Relaxed surfaces of Zr2Tb4N5 (R-3m)

Miller indices refer to the conventional cell with roughly a = 3.4 Å, c = 48.6 Å. A slab's termination, or an adsorbate's site, needn't be the most stable one. Unless it was free, the lattice is the bulk crystal's, which may come from another functional.

A (0 1 -1 11) slab (25 N, 20 Tb and 10 Zr atoms, net moment 2.2 μB), relaxed in r2SCAN:
55
Lattice="3.4141 0 0 1.707 19.8791 0 0 0 25.9431" pbc="T T F"
N 3.414 8.923 7.931
Tb 1.707 10.533 7.919
N 3.414 5.392 8.017
Tb 1.707 7.143 7.961
N 3.414 12.451 7.995
Zr 1.707 13.771 7.991
N 3.414 1.843 8.141
Tb 1.707 3.706 8.056
Tb 1.707 0.253 8.208
N 1.707 18.095 8.341
Zr 3.414 16.744 8.522
N 1.707 7.234 10.295
Tb 3.414 8.956 10.34
N 1.707 10.729 10.272
Zr 3.414 12.268 10.278
N 1.707 3.756 10.398
Tb 3.414 5.523 10.403
N 1.707 0.286 10.526
Tb 3.414 2.048 10.529
N 3.414 16.666 10.678
Tb 1.707 18.47 10.726
Zr 1.707 15.032 10.85
Zr 1.707 10.681 12.65
N 3.414 5.611 12.84
Tb 1.707 7.361 12.797
N 3.414 9.141 12.782
Tb 1.707 3.877 12.883
N 3.414 2.142 12.972
Tb 1.707 0.407 13.06
Tb 3.414 16.802 13.146
N 1.707 18.552 13.103
N 1.707 15.022 13.161
Zr 3.414 13.483 13.293
Zr 3.414 9.131 15.093
Tb 3.414 5.693 15.217
N 1.707 7.497 15.265
Tb 3.414 2.236 15.414
N 1.707 3.999 15.417
N 1.707 0.528 15.545
Tb 1.707 18.641 15.54
Tb 1.707 15.208 15.603
N 3.414 16.93 15.648
Zr 1.707 11.895 15.665
N 3.414 13.435 15.671
Zr 1.707 7.42 17.421
N 3.414 6.069 17.602
Tb 1.707 4.031 17.735
N 3.414 2.441 17.802
Tb 1.707 0.579 17.887
N 1.707 11.713 17.948
N 1.707 18.772 17.926
Zr 3.414 10.392 17.952
Tb 3.414 13.63 18.024
N 1.707 15.241 18.012
Tb 3.414 17.02 17.983

A (0 1 -1 14) slab (25 N, 20 Tb and 10 Zr atoms, net moment 1.8 μB), relaxed in r2SCAN:
55
Lattice="3.4141 0 0 0 21.634 0 0 0 25.8455" pbc="T T F"
N 0 20.883 7.894
Tb 1.707 1.401 7.997
Zr 1.707 19.577 8.022
N 0 2.959 8.078
Tb 1.707 4.876 8.2
N 0 6.546 8.329
Tb 1.707 8.327 8.477
N 0 10.108 8.641
Tb 1.707 11.723 8.816
N 0 13.652 9.094
Zr 1.707 14.975 9.223
N 1.707 19.312 10.105
Zr 0 17.694 10.212
N 1.707 1.184 10.293
Tb 0 21.106 10.336
Tb 0 2.946 10.487
N 1.707 4.658 10.518
Tb 0 6.43 10.718
N 1.707 8.151 10.789
Tb 0 9.878 11.036
N 1.707 11.65 11.16
Zr 0 13.202 11.35
Zr 1.707 15.834 12.308
N 0 17.417 12.375
Tb 1.707 19.207 12.575
N 0 20.951 12.711
Tb 1.707 1.036 12.829
N 0 2.777 12.923
Tb 1.707 4.517 13.017
N 0 6.236 13.135
Tb 1.707 7.98 13.271
N 0 9.77 13.47
Zr 1.707 11.354 13.538
Zr 0 13.985 14.496
N 1.707 15.537 14.686
Tb 0 17.309 14.81
N 1.707 19.036 15.056
Tb 0 20.758 15.127
N 1.707 0.895 15.328
Tb 0 2.607 15.359
Tb 0 6.081 15.509
N 1.707 4.369 15.552
Zr 0 9.493 15.634
N 1.707 7.875 15.741
Zr 1.707 12.212 16.623
N 0 13.535 16.752
Tb 1.707 15.465 17.03
N 0 17.079 17.204
Tb 1.707 18.86 17.369
N 0 20.641 17.516
Tb 1.707 0.677 17.645
N 0 2.594 17.767
Tb 1.707 4.152 17.848
Zr 1.707 7.61 17.823
N 0 6.305 17.951

A (01-18) slab (20 N, 16 Tb and 8 Zr atoms, net moment 3.5 μB), relaxed in r2SCAN with the first 17 atoms held:
44
Lattice="3.4141 0 0 0 18.434 0 0 0 25.8478" pbc="T T F"
N 0 17.797 10.89
Tb 1.707 15.963 11.113
N 0 14.301 11.417
Tb 1.707 12.556 11.681
N 0 10.846 11.963
Tb 1.707 9.137 12.244
N 0 7.392 12.509
Tb 1.707 5.73 12.813
N 0 3.896 13.035
Zr 0 17.997 13.166
Zr 1.707 2.431 13.432
N 1.707 16.532 13.563
Tb 0 14.698 13.786
N 1.707 13.036 14.089
Tb 0 11.291 14.354
N 1.707 9.582 14.635
Tb 0 7.872 14.917
N 0 5.916 8.044
Zr 0 1.915 8.112
N 1.707 0.624 8.302
Zr 1.707 4.861 8.27
Tb 0 17.214 8.559
N 1.707 15.609 8.788
Tb 0 13.864 9.047
N 1.707 12.198 9.361
Tb 0 10.484 9.582
N 1.707 8.801 9.925
Tb 0 7.144 9.998
N 1.707 5.151 10.447
Zr 1.707 0.843 10.621
Zr 0 3.674 10.839
N 1.707 6.16 15.272
Tb 0 4.441 15.452
Zr 1.707 16.705 15.736
N 1.707 2.659 15.776
Zr 0 1.217 15.922
N 0 15.322 16.081
Tb 1.707 13.384 16.43
N 0 11.757 16.688
Tb 1.707 9.985 16.996
N 0 8.268 17.266
Tb 1.707 6.602 17.545
N 0 4.761 17.858
Tb 1.707 3.262 18.084
